Relaxed point defects in CdInPSe (R3m)

Each is one defect in a periodic cell, named by the atoms that it adds and removes. Nearby atoms may have rearranged, and its site needn't be the most stable one. Unless it was free, the lattice is the bulk crystal's, which may come from another functional.

Fe in place of one In atom (Cd12FeIn11P12Se12, charge -1, atomic moments summing to 3.6 μB), relaxed in r2SCAN+rVV10:
48
Lattice="-8.4226 2.4314 -6.9843 -2.1056 -8.5099 -6.9843 -10.5282 1.2157 6.9843" pbc="T T T"
P -10.517 -6.074 -11.444
In -10.522 -3.637 -10.679
Se -4.198 -7.302 -8.046
Se -14.713 -3.665 -8.031
Se -10.52 -3.654 -8.028
Se -6.357 -3.675 -8.015
Se -8.419 0.008 -8.047
Cd -4.218 -4.867 -6.985
Cd -16.866 -4.849 -6.999
Cd -14.77 -1.237 -6.968
Cd -10.524 -1.219 -6.974
Cd -6.32 -1.226 -6.985
Cd -12.622 -4.873 -6.91
Cd -8.462 -4.889 -6.865
P -16.825 -4.875 -4.458
P -18.943 -1.2 -4.459
P -12.472 -4.964 -4.395
P -4.224 -4.869 -4.447
P -14.736 -1.215 -4.431
P -10.527 -1.231 -4.441
P -6.322 -1.231 -4.447
P -12.641 2.433 -4.44
P -8.583 -4.959 -4.34
In -14.665 -6.05 -3.731
In -6.379 -6.051 -3.714
In -12.631 -2.504 -3.734
In -8.424 -2.505 -3.713
In -16.849 -2.441 -3.696
In -4.197 -2.429 -3.703
In -10.528 1.21 -3.707
In -6.304 1.209 -3.694
In -14.798 1.251 -3.733
Fe -10.525 -6.081 -3.602
Se -10.506 -6.07 -1.137
Se -12.633 -2.437 -1.065
Se -14.74 1.213 -1.063
Se -10.511 1.222 -1.057
Se -8.421 -2.406 -1.045
Se -4.218 -2.44 -1.046
Se -6.314 1.221 -1.044
Cd -12.588 -7.273 -0.016
Cd -10.524 -3.679 -0.015
Cd -12.629 -0.001 -0.009
Cd -4.207 -0.002 0.011
Cd -8.421 0.01 0.074
P -12.621 0.005 2.53
P -8.428 0.184 2.59
In -10.465 -1.172 3.252

Fe in place of one In atom (Cd12FeIn11P12Se12, charge +1, atomic moments summing to 3.6 μB), loosely relaxed in r2SCAN+rVV10:
48
Lattice="-8.4226 2.4314 -6.9843 -2.1056 -8.5099 -6.9843 -10.5282 1.2157 6.9843" pbc="T T T"
P -10.488 -6.061 -11.464
In -10.553 -3.632 -10.678
Se -4.166 -7.288 -8.053
Se -8.389 0.028 -8.053
Se -14.694 -3.666 -7.983
Se -6.379 -3.688 -7.999
Se -10.521 -3.633 -8.025
Cd -16.853 -4.865 -7.003
Cd -4.234 -4.862 -6.986
Cd -14.743 -1.221 -6.965
Cd -10.5 -1.196 -6.989
Cd -6.321 -1.244 -6.985
Cd -12.587 -4.894 -6.927
Cd -8.487 -4.903 -6.906
P -16.822 -4.886 -4.464
P -18.956 -1.189 -4.463
P -10.532 -1.217 -4.456
P -12.634 2.42 -4.456
P -12.429 -4.98 -4.374
P -4.261 -4.872 -4.447
P -6.347 -1.263 -4.448
P -14.764 -1.234 -4.43
P -8.59 -4.966 -4.332
In -14.687 -6.095 -3.717
In -6.371 -6.112 -3.652
In -16.881 -2.456 -3.682
In -12.638 -2.476 -3.709
In -8.474 -2.471 -3.65
In -4.227 -2.445 -3.681
In -14.777 1.228 -3.709
In -10.509 1.221 -3.72
In -6.312 1.179 -3.693
Fe -10.516 -6.074 -3.639
Se -10.465 -6.044 -1.234
Se -12.645 -2.444 -1.057
Se -14.753 1.21 -1.056
Se -10.509 1.222 -1.066
Se -8.414 -2.39 -0.999
Se -4.199 -2.431 -1.041
Se -6.296 1.21 -1.039
Cd -12.567 -7.263 -0.039
Cd -10.535 -3.658 -0.018
Cd -12.632 -0.002 -0.038
Cd -4.177 0.005 -0.005
Cd -8.42 0.051 0.057
P -12.643 -0.009 2.499
P -8.417 0.233 2.609
In -10.513 -1.165 3.265

Fe in place of one In atom (Cd12FeIn11P12Se12, charge +3, atomic moments summing to 2.4 μB), loosely relaxed in r2SCAN+rVV10:
48
Lattice="-8.4226 2.4314 -6.9843 -2.1056 -8.5099 -6.9843 -10.5282 1.2157 6.9843" pbc="T T T"
P -10.487 -6.061 -11.458
In -10.537 -3.631 -10.687
Se -4.181 -7.292 -8.047
Se -14.716 -3.652 -7.974
Se -6.363 -3.681 -8.004
Se -10.517 -3.627 -8.03
Se -8.4 0.016 -8.046
Cd -16.86 -4.875 -7.021
Cd -12.576 -4.876 -6.966
Cd -4.251 -4.871 -6.972
Cd -6.341 -1.254 -6.973
Cd -14.721 -1.203 -6.957
Cd -10.503 -1.199 -6.981
Cd -8.47 -4.892 -6.945
P -16.804 -4.887 -4.472
P -18.943 -1.189 -4.473
P -12.43 -4.938 -4.381
P -8.573 -4.944 -4.369
P -4.258 -4.874 -4.431
P -6.344 -1.26 -4.434
P -14.758 -1.232 -4.419
P -10.533 -1.213 -4.442
P -12.637 2.423 -4.44
In -14.674 -6.092 -3.709
In -6.373 -6.111 -3.652
In -16.87 -2.455 -3.686
In -12.636 -2.449 -3.7
In -4.227 -2.443 -3.676
In -14.761 1.218 -3.701
In -10.499 1.233 -3.724
In -6.302 1.191 -3.702
Fe -10.518 -6.081 -3.647
In -8.478 -2.455 -3.645
Se -10.516 -6.085 -1.241
Se -12.656 -2.466 -1.051
Se -14.773 1.198 -1.05
Se -8.415 -2.407 -0.988
Se -4.194 -2.427 -1.033
Se -10.534 1.22 -1.047
Se -6.294 1.21 -1.041
Cd -12.604 -7.283 -0.029
Cd -10.538 -3.667 -0.034
Cd -12.648 -0.016 -0.037
Cd -4.183 0.007 0.001
Cd -8.415 0.063 0.016
P -12.626 -0.009 2.511
P -8.39 0.202 2.605
In -10.5 -1.174 3.281

Fe in place of one In atom (Cd12FeIn11P12Se12, charge -3, atomic moments summing to 2.1 μB), loosely relaxed in r2SCAN+rVV10:
48
Lattice="-8.4226 2.4314 -6.9843 -2.1056 -8.5099 -6.9843 -10.5282 1.2157 6.9843" pbc="T T T"
P -10.529 -6.08 -11.436
In -10.534 -3.637 -10.678
Se -4.191 -7.306 -8.039
Se -14.718 -3.679 -8.032
Se -10.519 -3.663 -8.025
Se -6.333 -3.661 -8.022
Se -8.419 0.016 -8.038
Cd -16.9 -4.83 -6.981
Cd -14.792 -1.25 -6.97
Cd -10.521 -1.221 -6.97
Cd -12.63 -4.873 -6.877
Cd -8.425 -4.868 -6.85
P -12.387 -5.015 -4.374
P -8.672 -5.008 -4.351
P -16.826 -4.879 -4.441
P -4.233 -4.862 -4.441
P -18.951 -1.197 -4.445
P -14.736 -1.216 -4.438
P -10.521 -1.237 -4.441
P -6.32 -1.24 -4.44
P -12.645 2.443 -4.441
In -12.632 -2.551 -3.765
In -14.837 1.273 -3.765
In -14.629 -6.021 -3.749
In -6.428 -6.025 -3.738
In -8.426 -2.557 -3.736
In -16.847 -2.436 -3.715
In -4.178 -2.418 -3.713
In -10.546 1.201 -3.708
In -6.31 1.2 -3.693
Fe -10.547 -6.093 -3.643
Se -10.502 -6.072 -1.171
Se -12.616 -2.441 -1.064
Se -14.733 1.229 -1.064
Se -10.513 1.219 -1.052
Se -8.435 -2.403 -1.047
Se -4.225 -2.443 -1.047
Se -6.321 1.224 -1.04
Cd -12.547 -7.249 -0.012
Cd -14.722 -3.652 0.004
Cd -10.523 -3.721 -0.001
Cd -16.836 0.011 0.004
Cd -12.637 -0.007 -0.001
Cd -4.207 0.002 0.014
Cd -8.424 0.002 0.109
P -12.605 0.014 2.539
P -8.431 0.28 2.612
In -10.423 -1.157 3.237

Fe in place of one In atom (Cd12FeIn11P12Se12, charge -2, atomic moments summing to 2.8 μB), relaxed in r2SCAN+rVV10:
48
Lattice="-8.4226 2.4314 -6.9843 -2.1056 -8.5099 -6.9843 -10.5282 1.2157 6.9843" pbc="T T T"
P -10.531 -6.082 -11.435
In -10.524 -3.64 -10.675
Se -4.204 -7.308 -8.04
Se -14.717 -3.673 -8.039
Se -10.524 -3.664 -8.025
Se -6.336 -3.663 -8.033
Se -8.427 0.005 -8.044
Cd -16.896 -4.829 -7.002
Cd -14.784 -1.247 -6.973
Cd -10.527 -1.226 -6.967
Cd -12.636 -4.87 -6.866
Cd -8.434 -4.873 -6.861
P -16.829 -4.876 -4.457
P -18.948 -1.202 -4.458
P -12.43 -4.979 -4.36
P -8.636 -4.988 -4.359
P -4.22 -4.864 -4.445
P -14.73 -1.213 -4.438
P -10.524 -1.237 -4.435
P -6.317 -1.228 -4.445
P -12.644 2.44 -4.435
In -14.645 -6.027 -3.742
In -6.409 -6.024 -3.737
In -12.633 -2.529 -3.748
In -8.416 -2.543 -3.736
In -16.843 -2.436 -3.717
In -4.183 -2.42 -3.713
In -10.542 1.202 -3.698
In -6.307 1.211 -3.691
In -14.819 1.261 -3.748
Fe -10.519 -6.078 -3.644
Se -10.522 -6.08 -1.158
Se -12.621 -2.433 -1.061
Se -8.428 -2.406 -1.053
Se -4.222 -2.442 -1.051
Se -14.73 1.219 -1.061
Se -10.507 1.223 -1.044
Se -6.325 1.221 -1.042
Cd -12.569 -7.262 -0.011
Cd -14.732 -3.653 -0.002
Cd -10.52 -3.716 -0.019
Cd -16.843 0.003 -0.002
Cd -12.629 -0.002 0.002
Cd -4.216 -0.001 0.017
Cd -8.424 -0.005 0.117
P -12.606 0.014 2.539
P -8.418 0.229 2.623
In -10.434 -1.166 3.239

Fe in place of one In atom (Cd12FeIn11P12Se12, atomic moments summing to 4.3 μB), loosely relaxed in r2SCAN+rVV10:
48
Lattice="-8.4226 2.4314 -6.9843 -2.1056 -8.5099 -6.9843 -10.5282 1.2157 6.9843" pbc="T T T"
P -10.498 -6.066 -11.452
In -10.536 -3.631 -10.678
Se -4.191 -7.298 -8.047
Se -14.704 -3.67 -7.995
Se -6.363 -3.678 -8.012
Se -10.515 -3.641 -8.027
Se -8.41 0.011 -8.048
Cd -16.867 -4.858 -7.007
Cd -4.23 -4.869 -6.983
Cd -14.755 -1.228 -6.97
Cd -10.517 -1.206 -6.98
Cd -6.326 -1.235 -6.982
Cd -12.59 -4.886 -6.925
Cd -8.463 -4.889 -6.895
P -16.819 -4.88 -4.467
P -18.949 -1.191 -4.468
P -12.453 -4.971 -4.38
P -4.246 -4.872 -4.447
P -14.755 -1.228 -4.436
P -10.528 -1.218 -4.449
P -6.337 -1.247 -4.446
P -12.632 2.425 -4.449
P -8.567 -4.95 -4.344
In -14.677 -6.084 -3.716
In -6.361 -6.089 -3.672
In -12.629 -2.473 -3.712
In -8.449 -2.47 -3.672
In -16.866 -2.449 -3.69
In -4.214 -2.438 -3.69
In -14.772 1.235 -3.712
In -10.512 1.221 -3.707
In -6.302 1.195 -3.691
Fe -10.512 -6.071 -3.644
Se -10.508 -6.071 -1.211
Se -12.644 -2.446 -1.058
Se -14.753 1.209 -1.057
Se -10.516 1.218 -1.057
Se -8.421 -2.396 -1.011
Se -4.213 -2.438 -1.046
Se -6.3 1.218 -1.041
Cd -12.589 -7.275 -0.023
Cd -10.534 -3.676 -0.024
Cd -12.636 -0.006 -0.023
Cd -4.193 -0.004 0.004
Cd -8.416 0.044 0.059
P -12.639 -0.007 2.51
P -8.423 0.207 2.604
In -10.497 -1.166 3.266

Fe in place of one In atom (Cd12FeIn11P12Se12, charge +2, atomic moments summing to 2.9 μB), relaxed in r2SCAN+rVV10:
48
Lattice="-8.4226 2.4314 -6.9843 -2.1056 -8.5099 -6.9843 -10.5282 1.2157 6.9843" pbc="T T T"
P -10.478 -6.054 -11.444
In -10.553 -3.617 -10.686
Se -4.179 -7.283 -8.047
Se -14.714 -3.669 -7.987
Se -6.374 -3.682 -8.016
Se -10.512 -3.622 -8.026
Se -8.394 0.017 -8.047
Cd -16.867 -4.884 -7.025
Cd -4.249 -4.858 -6.979
Cd -6.327 -1.255 -6.978
Cd -14.742 -1.223 -6.973
Cd -10.51 -1.19 -6.977
Cd -12.569 -4.874 -6.95
Cd -8.473 -4.896 -6.934
P -16.813 -4.884 -4.478
P -18.949 -1.184 -4.476
P -8.602 -4.973 -4.355
P -12.408 -4.943 -4.367
P -4.269 -4.864 -4.443
P -6.343 -1.275 -4.442
P -14.764 -1.233 -4.44
P -10.536 -1.207 -4.443
P -12.626 2.413 -4.445
In -14.678 -6.089 -3.702
In -6.373 -6.126 -3.653
In -16.879 -2.456 -3.691
In -8.489 -2.466 -3.651
In -12.646 -2.438 -3.7
In -4.218 -2.441 -3.67
In -14.748 1.204 -3.704
In -10.493 1.231 -3.702
In -6.3 1.171 -3.703
Fe -10.526 -6.08 -3.647
Se -10.523 -6.078 -1.256
Se -12.66 -2.441 -1.056
Se -14.758 1.194 -1.058
Se -8.425 -2.407 -1.002
Se -4.202 -2.431 -1.033
Se -10.504 1.225 -1.037
Se -6.283 1.211 -1.043
Cd -12.612 -7.285 -0.016
Cd -10.557 -3.66 -0.039
Cd -12.629 0 -0.026
Cd -4.177 -0.004 0.005
Cd -8.395 0.052 0.032
P -12.622 0.002 2.512
P -8.377 0.232 2.615
In -10.502 -1.164 3.283
